Relaxed point defects in Ru3SeS5 (P212121)

Each is one defect in a periodic cell, named by the atoms that it adds and removes. Nearby atoms may have rearranged, and its site needn't be the most stable one. Unless it was free, the lattice is the bulk crystal's, which may come from another functional.

One Ru vacancy (Ru47S80Se16, charge +2), loosely relaxed in r2SCAN:
143
Lattice="0 11.3826 0 -11.3819 5.6913 0 0 0 17.0771" pbc="T T T"
Ru -5.654 5.681 0.054
Ru -11.352 11.383 0.055
Ru -5.678 11.376 0.062
S -0.675 2.323 0.646
S -7.896 5.053 0.617
S -2.19 5.057 0.638
S -6.315 7.907 0.64
S -0.618 7.933 0.626
S -7.879 10.73 0.631
S -6.322 13.597 0.64
S -2.305 10.702 0.67
Se -3.503 2.176 2.178
S -5.057 5.023 2.236
Se -9.195 7.856 2.162
Se -3.497 7.864 2.183
S -10.739 10.719 2.237
Se -9.186 13.55 2.175
S -5.074 10.718 2.251
S -10.731 16.366 2.294
Ru -0.042 2.831 2.833
Ru -8.547 5.625 2.833
Ru -2.835 5.63 2.847
Ru -8.527 11.317 2.849
Ru -2.836 11.321 2.842
Ru -5.731 8.53 2.86
Ru -0.033 8.533 2.858
Ru -5.73 14.22 2.857
S -0.626 0.596 3.454
S -2.194 3.474 3.532
S -6.325 6.304 3.489
S -0.64 6.293 3.488
S -7.885 9.16 3.528
S -2.19 9.164 3.537
S -6.331 11.995 3.492
S -7.883 14.854 3.528
S -9.194 6.32 5.009
S -3.502 6.317 5.013
S -9.195 12.008 5.009
S -3.504 12.011 5.019
S -5.057 3.459 5.054
S -5.058 9.149 5.057
S -10.746 9.15 5.056
S -10.749 14.833 5.068
Ru -2.861 2.784 5.686
Ru -11.352 5.682 5.682
Ru -5.66 5.686 5.675
Ru -8.553 8.475 5.68
Ru -2.861 8.476 5.688
Ru -11.352 11.373 5.675
Ru -5.66 11.378 5.679
Ru -8.556 14.167 5.683
S -0.649 2.175 6.298
S -6.338 7.871 6.302
S -0.647 7.866 6.304
S -6.339 13.563 6.301
Se -7.891 5.017 6.359
Se -2.201 5.016 6.367
Se -7.891 10.707 6.362
Se -2.2 10.706 6.368
S -3.507 2.188 7.903
S -5.065 5.059 7.899
S -9.199 7.88 7.899
S -3.507 7.878 7.902
S -10.754 10.749 7.9
S -5.064 10.75 7.901
S -9.198 13.57 7.9
S -10.757 16.442 7.901
Ru -0.024 2.832 8.482
Ru -5.714 8.525 8.48
Ru -0.027 8.526 8.483
Ru -5.715 14.216 8.48
Ru -8.567 5.699 8.59
Ru -2.873 5.698 8.599
Ru -8.563 11.388 8.595
Ru -2.871 11.388 8.604
S -0.658 0.652 9.174
S -2.212 3.474 9.178
S -6.35 6.344 9.169
S -0.66 6.343 9.172
S -7.901 9.166 9.173
S -2.211 9.166 9.18
S -6.348 12.035 9.172
S -7.902 14.856 9.171
Se -5.035 3.516 10.708
Se -10.728 9.208 10.712
Se -5.035 9.209 10.708
Se -10.725 14.904 10.715
S -9.175 6.36 10.772
S -3.483 6.359 10.776
S -9.174 12.048 10.771
S -3.481 12.048 10.783
Ru -0.009 0.064 11.392
Ru -2.808 2.851 11.406
Ru -5.699 5.748 11.382
Ru -0.009 5.75 11.387
Ru -8.499 8.543 11.397
Ru -2.807 8.545 11.407
Ru -5.696 11.442 11.389
Ru -8.498 14.234 11.396
S -7.894 5.076 12.005
S -2.206 5.079 12.022
S -7.897 10.77 12.016
S -2.205 10.769 12.029
S -0.655 2.218 12.067
S -6.341 7.908 12.061
S -0.653 7.903 12.06
S -6.342 13.598 12.064
S -5.025 5.058 13.533
S -10.72 10.757 13.537
S -5.026 10.755 13.538
S -3.471 2.232 13.597
S -9.168 7.927 13.581
S -3.474 7.925 13.589
S -9.16 13.615 13.582
S -10.728 16.463 13.563
Ru -5.667 2.905 14.229
Ru -8.553 5.699 14.215
Ru -2.873 5.698 14.212
Ru -11.366 8.592 14.239
Ru -5.665 8.596 14.225
Ru -8.563 11.388 14.213
Ru -2.854 11.391 14.244
Ru -11.349 14.298 14.247
S -2.198 3.516 14.837
S -7.885 9.204 14.826
S -2.192 9.209 14.846
S -7.877 14.892 14.829
Se -0.627 0.687 14.936
Se -6.307 6.36 14.884
Se -0.646 6.36 14.895
Se -6.329 12.055 14.899
S -5.034 3.5 16.44
S -3.47 6.319 16.444
S -9.051 6.359 16.37
S -10.736 9.187 16.448
S -5.039 9.191 16.436
S -9.158 11.997 16.432
S -10.67 14.787 16.399
S -3.466 11.997 16.453
Ru -2.816 2.863 17.021
Ru -8.512 8.535 17.009
Ru -2.815 8.561 17.025
Ru -8.518 14.242 17.013

One Ru vacancy (Ru47S80Se16, charge +4, atomic moments summing to 1.8 μB), loosely relaxed in r2SCAN:
143
Lattice="0 11.3826 0 -11.3819 5.6913 0 0 0 17.0771" pbc="T T T"
Ru -11.346 5.695 0.045
Ru -5.661 5.688 0.051
Ru -11.349 11.381 0.053
Ru -5.657 11.377 0.055
S -0.627 2.242 0.596
S -7.87 5.045 0.608
S -2.187 5.048 0.625
S -6.314 7.915 0.628
S -0.624 7.905 0.617
S -7.873 10.735 0.622
S -2.184 10.729 0.618
S -6.318 13.604 0.626
Se -3.497 2.192 2.166
S -5.05 5.038 2.226
Se -9.18 7.881 2.153
Se -3.488 7.88 2.169
S -10.733 10.742 2.224
S -5.049 10.73 2.226
Se -9.172 13.562 2.161
S -10.731 16.425 2.252
Ru -8.529 5.643 2.839
Ru -2.832 5.648 2.848
Ru -8.52 11.327 2.848
Ru -0.034 2.845 2.865
Ru -5.713 8.54 2.861
Ru -0.023 8.556 2.885
Ru -2.789 11.349 2.868
Ru -5.72 14.232 2.861
S -0.68 0.704 3.312
S -2.197 3.498 3.518
S -6.311 6.314 3.47
S -0.641 6.303 3.479
S -7.874 9.17 3.518
S -2.184 9.178 3.542
S -6.312 12.006 3.48
S -7.87 14.866 3.516
S -9.143 6.339 4.943
S -5.07 3.47 5.045
S -3.516 6.336 5.003
S -10.751 9.145 5.049
S -9.177 11.979 5.003
S -3.478 11.998 5.028
S -10.679 14.673 5
S -5.053 9.157 5.05
Ru -2.852 2.787 5.684
Ru -5.666 5.69 5.666
Ru -8.569 8.461 5.67
Ru -2.834 8.496 5.698
Ru -11.349 11.371 5.676
Ru -5.648 11.377 5.679
Ru -8.561 14.167 5.685
Se -7.925 5.035 6.34
S -6.33 7.874 6.301
S -0.638 7.865 6.291
S -6.323 13.56 6.304
S -0.749 2.36 6.362
Se -2.218 5.061 6.36
Se -7.878 10.702 6.361
Se -2.158 10.726 6.389
S -3.517 2.182 7.914
S -5.076 5.056 7.899
S -9.197 7.869 7.89
S -3.503 7.884 7.909
S -10.745 10.748 7.907
S -5.068 10.745 7.906
S -9.189 13.556 7.908
S -10.719 16.371 8.073
Ru -0.038 2.797 8.45
Ru -5.723 8.523 8.476
Ru -0.024 8.526 8.476
Ru -5.721 14.212 8.477
Ru -8.597 5.684 8.585
Ru -2.874 5.694 8.594
Ru -8.561 11.375 8.595
Ru -2.863 11.378 8.591
S -0.665 0.618 9.191
S -2.23 3.466 9.188
S -6.347 6.338 9.178
S -0.665 6.325 9.183
S -7.905 9.157 9.175
S -2.22 9.154 9.19
S -6.346 12.026 9.178
S -7.904 14.84 9.178
Se -5.046 3.51 10.718
Se -10.738 9.209 10.723
Se -5.046 9.203 10.715
S -9.174 6.352 10.79
S -3.488 6.351 10.782
S -9.174 12.038 10.779
S -3.489 12.038 10.789
Se -10.74 14.878 10.75
Ru -0.022 0.051 11.411
Ru -2.817 2.845 11.401
Ru -5.709 5.747 11.383
Ru -0.016 5.743 11.385
Ru -8.503 8.535 11.385
Ru -2.815 8.536 11.403
Ru -5.703 11.437 11.388
Ru -8.506 14.228 11.396
S -7.901 5.071 12.02
S -2.216 5.072 12.026
S -7.901 10.763 12.02
S -2.214 10.759 12.034
S -0.666 2.205 12.069
S -6.348 7.903 12.072
S -0.667 7.89 12.076
S -6.351 13.592 12.068
S -5.037 5.056 13.545
S -5.034 10.749 13.546
S -10.724 10.75 13.545
S -3.483 2.227 13.596
S -9.169 7.919 13.585
S -3.483 7.917 13.594
S -9.17 13.608 13.591
S -10.724 16.435 13.555
Ru -5.674 2.901 14.224
Ru -8.571 5.694 14.206
Ru -2.88 5.692 14.213
Ru -11.359 8.593 14.221
Ru -5.674 8.592 14.224
Ru -8.568 11.381 14.213
Ru -2.876 11.381 14.224
Ru -11.368 14.282 14.226
S -2.2 3.509 14.833
S -7.885 9.2 14.829
S -2.199 9.196 14.837
S -7.888 14.891 14.83
Se -0.645 0.668 14.89
Se -6.336 6.36 14.893
Se -0.648 6.358 14.895
Se -6.334 12.053 14.894
S -5.028 3.505 16.434
S -9.158 6.33 16.424
S -3.47 6.326 16.434
S -10.712 9.203 16.429
S -5.025 9.195 16.433
S -9.158 12.016 16.429
S -3.47 12.018 16.439
S -10.711 14.892 16.435
Ru -2.816 2.861 17.016
Ru -8.508 8.554 17.01
Ru -2.815 8.551 17.023
Ru -8.507 14.244 17.012

One Ru vacancy (Ru47S80Se16, charge -2), loosely relaxed in r2SCAN:
143
Lattice="0 11.3826 0 -11.3819 5.6913 0 0 0 17.0771" pbc="T T T"
Ru -11.357 5.679 0.061
Ru -5.661 5.681 0.055
Ru -11.358 11.368 0.058
Ru -5.666 11.375 0.06
S -0.633 2.208 0.632
S -7.877 5.034 0.634
S -2.185 5.033 0.633
S -6.325 7.904 0.635
S -0.634 7.902 0.642
S -7.879 10.724 0.633
S -2.186 10.727 0.633
S -6.327 13.596 0.638
Se -3.497 2.173 2.169
S -5.049 5.024 2.233
Se -9.19 7.863 2.168
Se -3.497 7.865 2.171
S -10.741 10.715 2.233
S -5.05 10.716 2.234
Se -9.189 13.556 2.172
S -10.741 16.407 2.229
Ru -8.522 5.632 2.846
Ru -2.833 5.632 2.847
Ru -8.525 11.323 2.849
Ru -2.834 11.323 2.846
Ru -0.034 2.84 2.857
Ru -5.725 8.531 2.86
Ru -0.034 8.528 2.863
Ru -5.725 14.222 2.86
S -0.637 0.615 3.485
S -2.187 3.477 3.529
S -6.328 6.306 3.485
S -0.636 6.307 3.489
S -7.88 9.168 3.531
S -2.187 9.169 3.532
S -6.328 11.997 3.488
S -7.88 14.86 3.532
S -9.192 6.323 5.003
S -3.5 6.321 5.009
S -10.747 9.156 5.048
S -9.193 12.015 5.01
S -3.503 12.013 5.005
S -5.055 3.462 5.051
S -5.055 9.154 5.052
S -10.747 14.849 5.054
Ru -2.86 2.79 5.682
Ru -11.347 5.69 5.658
Ru -5.66 5.686 5.671
Ru -8.55 8.481 5.686
Ru -2.861 8.48 5.684
Ru -11.348 11.386 5.675
Ru -5.663 11.38 5.677
Ru -8.553 14.173 5.686
S -0.644 2.186 6.295
S -6.34 7.871 6.304
S -0.65 7.876 6.315
S -6.343 13.563 6.307
Se -7.894 5.02 6.365
Se -2.195 5.02 6.365
Se -7.892 10.713 6.371
Se -2.197 10.713 6.361
S -3.511 2.182 7.901
S -5.06 5.058 7.9
S -9.197 7.878 7.902
S -3.507 7.881 7.904
S -5.063 10.748 7.907
S -10.754 10.754 7.907
S -9.21 13.579 7.907
S -10.78 16.478 7.919
Ru -0.03 2.832 8.457
Ru -5.72 8.527 8.48
Ru -0.029 8.522 8.496
Ru -5.721 14.214 8.483
Ru -8.536 5.705 8.597
Ru -2.868 5.696 8.594
Ru -8.568 11.396 8.601
Ru -2.869 11.382 8.576
S -0.649 0.659 9.126
S -2.206 3.472 9.178
S -6.344 6.341 9.17
S -0.656 6.355 9.182
S -7.906 9.173 9.188
S -2.205 9.177 9.191
S -6.357 12.039 9.183
S -7.909 14.861 9.185
Se -5.036 3.511 10.714
Se -10.758 9.166 10.735
Se -5.043 9.212 10.715
Se -10.75 14.985 10.74
S -9.132 6.347 10.774
S -3.482 6.357 10.773
S -3.461 12.02 10.806
S -9.191 12.056 10.78
Ru -2.805 2.861 11.404
Ru -5.689 5.744 11.386
Ru -0.014 5.75 11.386
Ru -8.487 8.538 11.403
Ru -2.834 8.547 11.397
Ru -5.72 11.447 11.39
Ru -8.523 14.23 11.392
S -7.915 5.101 11.993
S -2.208 5.075 12.017
S -0.634 7.938 12.046
S -7.909 10.771 12.024
S -2.253 10.765 12.039
S -0.664 2.197 12.068
S -6.349 7.905 12.064
S -6.362 13.6 12.066
S -5.034 5.057 13.538
S -10.732 10.747 13.541
S -5.047 10.756 13.549
S -3.484 2.227 13.583
S -9.182 7.91 13.581
S -3.484 7.916 13.582
S -9.186 13.613 13.588
S -10.721 16.416 13.561
Ru -5.676 2.906 14.226
Ru -8.572 5.698 14.239
Ru -2.88 5.69 14.213
Ru -11.367 8.605 14.222
Ru -5.676 8.597 14.227
Ru -8.578 11.39 14.218
Ru -2.904 11.383 14.216
Ru -11.362 14.286 14.254
S -2.193 3.506 14.835
S -7.895 9.199 14.833
S -2.202 9.203 14.837
S -7.89 14.897 14.837
Se -0.63 0.641 14.861
Se -6.337 6.364 14.893
Se -0.651 6.359 14.895
Se -6.345 12.055 14.899
S -5.025 3.503 16.432
S -9.169 6.317 16.431
S -3.474 6.321 16.431
S -10.718 9.188 16.428
S -5.027 9.195 16.434
S -9.171 12.012 16.435
S -3.473 12.015 16.433
S -10.723 14.879 16.438
Ru -2.82 2.853 17.018
Ru -8.513 8.543 17.019
Ru -2.824 8.545 17.017
Ru -8.513 14.234 17.021

One Ru vacancy (Ru47S80Se16, charge +3, atomic moments summing to 0.9 μB), loosely relaxed in r2SCAN:
143
Lattice="0 11.3826 0 -11.3819 5.6913 0 0 0 17.0771" pbc="T T T"
Ru -11.348 5.693 0.045
Ru -5.662 5.687 0.05
Ru -11.35 11.382 0.054
Ru -5.659 11.376 0.053
S -0.626 2.241 0.598
S -7.871 5.042 0.612
S -2.185 5.047 0.628
S -6.316 7.913 0.629
S -0.626 7.914 0.625
S -7.873 10.733 0.623
S -2.185 10.728 0.62
S -6.318 13.602 0.629
Se -3.496 2.192 2.17
S -5.05 5.037 2.228
Se -9.182 7.878 2.155
Se -3.488 7.88 2.17
S -10.731 10.74 2.226
S -5.05 10.729 2.226
Se -9.176 13.56 2.166
S -10.735 16.412 2.253
Ru -8.532 5.641 2.842
Ru -2.832 5.647 2.848
Ru -8.516 11.326 2.847
Ru -0.034 2.842 2.863
Ru -5.714 8.539 2.861
Ru -0.021 8.541 2.884
Ru -2.789 11.346 2.869
Ru -5.721 14.231 2.861
S -0.679 0.702 3.313
S -2.196 3.498 3.524
S -6.312 6.313 3.471
S -0.637 6.305 3.48
S -7.876 9.17 3.519
S -2.173 9.172 3.541
S -6.31 12.006 3.483
S -7.873 14.859 3.521
S -9.143 6.342 4.946
S -3.511 6.334 5.008
S -5.051 9.157 5.049
S -9.181 11.991 5.001
S -3.473 12.005 5.031
S -10.704 14.745 5.034
S -5.067 3.468 5.05
S -10.76 9.14 5.058
Ru -2.856 2.795 5.684
Ru -5.667 5.694 5.669
Ru -8.57 8.463 5.671
Ru -2.838 8.495 5.697
Ru -11.348 11.373 5.675
Ru -5.647 11.375 5.68
Ru -8.557 14.161 5.685
S -0.72 2.289 6.33
Se -7.927 5.027 6.337
S -6.332 7.876 6.3
S -0.63 7.871 6.281
S -6.324 13.563 6.299
Se -2.211 5.048 6.361
Se -7.88 10.705 6.357
Se -2.159 10.722 6.386
S -3.513 2.188 7.908
S -5.076 5.055 7.897
S -9.21 7.874 7.889
S -3.502 7.884 7.906
S -10.749 10.747 7.902
S -5.064 10.745 7.904
S -9.191 13.556 7.9
S -10.718 16.368 8.08
Ru -0.038 2.812 8.457
Ru -5.722 8.522 8.477
Ru -0.026 8.528 8.476
Ru -5.719 14.212 8.478
Ru -8.601 5.684 8.582
Ru -2.875 5.697 8.595
Ru -8.562 11.376 8.593
Ru -2.86 11.381 8.593
S -0.664 0.634 9.184
S -2.226 3.468 9.183
S -6.346 6.338 9.177
S -0.666 6.325 9.182
S -7.905 9.157 9.175
S -2.22 9.157 9.188
S -6.346 12.027 9.175
S -7.904 14.839 9.175
Se -5.045 3.511 10.716
Se -10.734 9.2 10.718
Se -5.044 9.203 10.715
Se -10.74 14.878 10.75
S -9.174 6.355 10.788
S -3.488 6.351 10.781
S -9.177 12.038 10.776
S -3.49 12.041 10.787
Ru -0.022 0.051 11.409
Ru -2.816 2.846 11.402
Ru -5.708 5.747 11.384
Ru -0.017 5.739 11.384
Ru -8.502 8.536 11.39
Ru -2.814 8.536 11.401
Ru -5.704 11.436 11.387
Ru -8.506 14.227 11.395
S -7.9 5.071 12.019
S -2.215 5.071 12.025
S -7.902 10.763 12.02
S -2.213 10.76 12.032
S -0.664 2.206 12.069
S -6.348 7.903 12.069
S -0.666 7.888 12.076
S -6.35 13.591 12.067
S -5.035 5.058 13.544
S -5.034 10.749 13.546
S -10.724 10.75 13.543
S -3.484 2.228 13.594
S -9.17 7.921 13.586
S -3.484 7.918 13.592
S -9.171 13.609 13.59
S -10.725 16.437 13.554
Ru -5.676 2.904 14.222
Ru -8.57 5.694 14.206
Ru -2.879 5.694 14.214
Ru -11.361 8.595 14.222
Ru -5.674 8.594 14.223
Ru -8.567 11.383 14.212
Ru -2.876 11.383 14.22
Ru -11.368 14.283 14.225
S -2.2 3.511 14.834
S -7.886 9.201 14.831
S -2.199 9.197 14.837
S -7.889 14.891 14.832
Se -0.644 0.669 14.892
Se -6.336 6.361 14.893
Se -0.647 6.36 14.897
Se -6.335 12.054 14.895
S -5.027 3.504 16.434
S -9.159 6.328 16.426
S -3.47 6.326 16.436
S -10.713 9.204 16.429
S -5.025 9.193 16.434
S -9.159 12.016 16.431
S -3.47 12.017 16.438
S -10.714 14.891 16.437
Ru -2.815 2.86 17.015
Ru -8.508 8.551 17.01
Ru -2.815 8.551 17.019
Ru -8.508 14.242 17.013

One Ru vacancy (Ru47S80Se16, charge +1, atomic moments summing to 0.9 μB), loosely relaxed in r2SCAN:
143
Lattice="0 11.3826 0 -11.3819 5.6913 0 0 0 17.0771" pbc="T T T"
Ru -5.655 5.68 0.051
Ru -11.351 11.384 0.055
Ru -5.679 11.376 0.062
S -0.658 2.295 0.636
S -7.903 5.05 0.611
S -2.188 5.054 0.637
S -6.32 7.906 0.638
S -0.613 7.93 0.618
S -7.881 10.725 0.631
S -6.322 13.599 0.639
S -2.29 10.711 0.664
Se -3.499 2.182 2.176
S -5.057 5.024 2.233
Se -9.2 7.859 2.162
Se -3.495 7.867 2.177
S -10.743 10.723 2.237
S -5.071 10.72 2.248
Se -9.188 13.553 2.172
S -10.739 16.378 2.283
Ru -0.038 2.849 2.846
Ru -8.549 5.628 2.834
Ru -2.836 5.634 2.848
Ru -8.529 11.32 2.849
Ru -2.84 11.326 2.846
Ru -5.729 8.531 2.86
Ru -0.031 8.543 2.861
Ru -5.728 14.223 2.859
S -0.629 0.603 3.448
S -2.189 3.479 3.532
S -6.327 6.305 3.485
S -0.64 6.303 3.486
S -7.884 9.162 3.526
S -2.189 9.169 3.534
S -6.331 11.997 3.49
S -7.883 14.857 3.526
S -9.194 6.323 5.005
S -3.501 6.322 5.01
S -9.194 12.011 5.006
S -3.503 12.015 5.017
S -5.056 3.462 5.052
S -10.745 9.152 5.054
S -5.058 9.153 5.054
S -10.749 14.836 5.062
Ru -2.861 2.788 5.688
Ru -11.35 5.685 5.681
Ru -5.659 5.689 5.674
Ru -8.554 8.479 5.683
Ru -2.863 8.481 5.688
Ru -11.349 11.377 5.677
Ru -5.659 11.381 5.68
Ru -8.556 14.17 5.685
S -0.648 2.177 6.299
S -6.339 7.873 6.3
S -0.648 7.87 6.302
S -6.339 13.565 6.3
Se -7.891 5.019 6.358
Se -2.199 5.019 6.364
Se -7.891 10.709 6.361
Se -2.198 10.71 6.367
S -3.506 2.188 7.903
S -5.064 5.058 7.897
S -9.199 7.88 7.898
S -3.507 7.878 7.9
S -10.754 10.748 7.899
S -5.063 10.75 7.9
S -9.199 13.57 7.899
S -10.756 16.442 7.897
Ru -0.025 2.831 8.483
Ru -5.714 8.525 8.48
Ru -0.026 8.526 8.481
Ru -5.715 14.216 8.48
Ru -8.567 5.699 8.591
Ru -2.872 5.698 8.597
Ru -8.564 11.388 8.595
Ru -2.87 11.388 8.604
S -0.658 0.651 9.177
S -2.211 3.474 9.18
S -6.35 6.344 9.169
S -0.659 6.344 9.173
S -7.901 9.165 9.175
S -2.211 9.166 9.18
S -6.349 12.036 9.172
S -7.903 14.856 9.172
Se -5.034 3.515 10.709
Se -10.728 9.205 10.713
Se -5.035 9.207 10.71
Se -10.727 14.902 10.714
S -9.176 6.357 10.773
S -3.482 6.358 10.775
S -9.174 12.046 10.772
S -3.48 12.048 10.784
Ru -0.011 0.062 11.394
Ru -2.807 2.85 11.406
Ru -5.699 5.747 11.38
Ru -0.009 5.747 11.386
Ru -8.498 8.54 11.398
Ru -2.806 8.543 11.404
Ru -5.697 11.439 11.388
Ru -8.498 14.233 11.395
S -7.894 5.073 12.008
S -2.204 5.077 12.024
S -7.897 10.767 12.018
S -2.204 10.768 12.033
S -0.655 2.216 12.073
S -6.342 7.905 12.063
S -0.653 7.902 12.061
S -6.343 13.595 12.064
S -5.025 5.056 13.536
S -10.72 10.749 13.541
S -5.025 10.754 13.541
S -3.473 2.23 13.601
S -9.167 7.92 13.584
S -3.475 7.923 13.59
S -9.165 13.609 13.583
S -10.726 16.456 13.572
Ru -5.671 2.902 14.226
Ru -8.552 5.692 14.211
Ru -2.871 5.695 14.212
Ru -11.365 8.584 14.239
Ru -5.666 8.596 14.224
Ru -8.562 11.382 14.212
Ru -2.852 11.389 14.244
Ru -11.354 14.283 14.235
S -2.196 3.514 14.842
S -7.886 9.199 14.832
S -2.189 9.205 14.846
S -7.88 14.886 14.832
Se -0.624 0.68 14.945
Se -6.311 6.358 14.885
Se -0.643 6.357 14.897
Se -6.329 12.055 14.902
S -5.03 3.498 16.438
S -9.068 6.349 16.374
S -3.469 6.321 16.444
S -5.036 9.19 16.437
S -9.16 11.998 16.435
S -10.683 14.805 16.411
S -10.745 9.19 16.46
S -3.464 11.998 16.46
Ru -2.815 2.874 17.023
Ru -8.509 8.53 17.013
Ru -2.822 8.564 17.02
Ru -8.514 14.23 17.013

One Ru vacancy (Ru47S80Se16, charge +5, atomic moments summing to 0.9 μB), loosely relaxed in r2SCAN:
143
Lattice="0 11.3826 0 -11.3819 5.6913 0 0 0 17.0771" pbc="T T T"
Ru -11.347 5.696 0.043
Ru -5.661 5.69 0.05
Ru -11.347 11.386 0.054
Ru -5.656 11.377 0.054
S -0.626 2.248 0.586
S -7.869 5.049 0.603
S -2.187 5.049 0.623
S -6.312 7.917 0.627
S -0.622 7.908 0.618
S -7.872 10.734 0.622
S -2.186 10.729 0.614
S -6.317 13.606 0.624
Se -9.178 7.886 2.15
Se -3.496 2.197 2.165
S -5.05 5.039 2.226
Se -3.486 7.883 2.169
S -10.731 10.746 2.223
S -5.049 10.73 2.224
Se -9.168 13.561 2.159
S -10.722 16.42 2.249
Ru -8.533 5.644 2.837
Ru -2.831 5.651 2.847
Ru -8.517 11.327 2.848
Ru -0.036 2.844 2.866
Ru -5.71 8.539 2.862
Ru -0.014 8.559 2.891
Ru -2.78 11.353 2.869
Ru -5.717 14.229 2.861
S -0.689 0.719 3.268
S -2.199 3.501 3.521
S -6.308 6.313 3.469
S -0.64 6.302 3.476
S -7.872 9.17 3.517
S -2.178 9.179 3.544
S -6.308 12.006 3.48
S -7.866 14.864 3.511
S -9.135 6.347 4.934
S -5.068 3.471 5.045
S -3.513 6.337 5.002
S -9.174 11.977 5.002
S -3.471 11.998 5.035
S -10.67 14.673 5.003
S -10.75 9.146 5.051
S -5.051 9.158 5.05
Ru -2.85 2.787 5.687
Ru -5.663 5.693 5.668
Ru -8.571 8.463 5.668
Ru -2.832 8.496 5.701
Ru -11.349 11.37 5.675
Ru -5.643 11.377 5.681
Ru -8.558 14.168 5.681
Se -7.921 5.033 6.331
S -6.33 7.876 6.299
S -0.643 7.853 6.289
S -6.317 13.561 6.303
S -0.745 2.35 6.359
Se -2.219 5.059 6.36
Se -7.874 10.703 6.361
Se -2.161 10.722 6.401
S -3.518 2.185 7.916
S -5.078 5.054 7.901
S -9.207 7.872 7.888
S -3.506 7.885 7.907
S -10.745 10.749 7.905
S -5.067 10.745 7.908
S -9.184 13.549 7.901
S -10.705 16.337 8.147
Ru -0.044 2.8 8.454
Ru -5.727 8.521 8.476
Ru -0.022 8.531 8.465
Ru -5.721 14.212 8.48
Ru -8.619 5.675 8.577
Ru -2.876 5.698 8.595
Ru -8.564 11.371 8.594
Ru -2.861 11.379 8.604
S -0.681 0.632 9.189
S -2.235 3.469 9.189
S -6.35 6.334 9.18
S -0.667 6.319 9.185
S -7.907 9.152 9.174
S -2.225 9.15 9.193
S -6.346 12.024 9.177
S -7.903 14.832 9.174
Se -5.045 3.51 10.721
Se -10.738 9.205 10.724
Se -5.049 9.2 10.717
S -9.171 6.356 10.792
S -3.49 6.352 10.782
S -9.176 12.034 10.78
S -3.493 12.037 10.799
Se -10.74 14.869 10.765
Ru -0.023 0.049 11.412
Ru -2.816 2.842 11.402
Ru -5.711 5.749 11.384
Ru -0.022 5.738 11.384
Ru -8.504 8.535 11.383
Ru -2.814 8.534 11.403
Ru -5.706 11.434 11.388
Ru -8.506 14.225 11.392
S -7.9 5.07 12.016
S -2.221 5.071 12.026
S -7.903 10.762 12.021
S -2.214 10.757 12.037
S -0.665 2.206 12.072
S -6.35 7.904 12.073
S -0.674 7.879 12.076
S -6.35 13.591 12.069
S -5.037 5.056 13.547
S -5.035 10.75 13.547
S -10.726 10.75 13.544
S -3.485 2.229 13.598
S -9.168 7.925 13.585
S -3.487 7.918 13.595
S -9.171 13.608 13.59
S -10.725 16.439 13.561
Ru -5.676 2.903 14.223
Ru -8.574 5.697 14.2
Ru -2.88 5.696 14.212
Ru -11.358 8.593 14.224
Ru -5.675 8.593 14.224
Ru -8.57 11.382 14.213
Ru -2.877 11.381 14.224
Ru -11.373 14.286 14.218
S -2.201 3.513 14.831
S -7.884 9.203 14.828
S -2.203 9.196 14.837
S -7.889 14.892 14.827
Se -0.649 0.67 14.89
Se -6.338 6.36 14.893
Se -0.646 6.359 14.896
Se -6.336 12.054 14.893
S -5.028 3.505 16.434
S -9.159 6.333 16.421
S -3.469 6.327 16.436
S -10.709 9.209 16.428
S -5.025 9.194 16.433
S -9.156 12.017 16.43
S -3.471 12.018 16.44
S -10.713 14.892 16.435
Ru -2.813 2.86 17.013
Ru -8.507 8.554 17.007
Ru -2.812 8.552 17.022
Ru -8.508 14.247 17.01
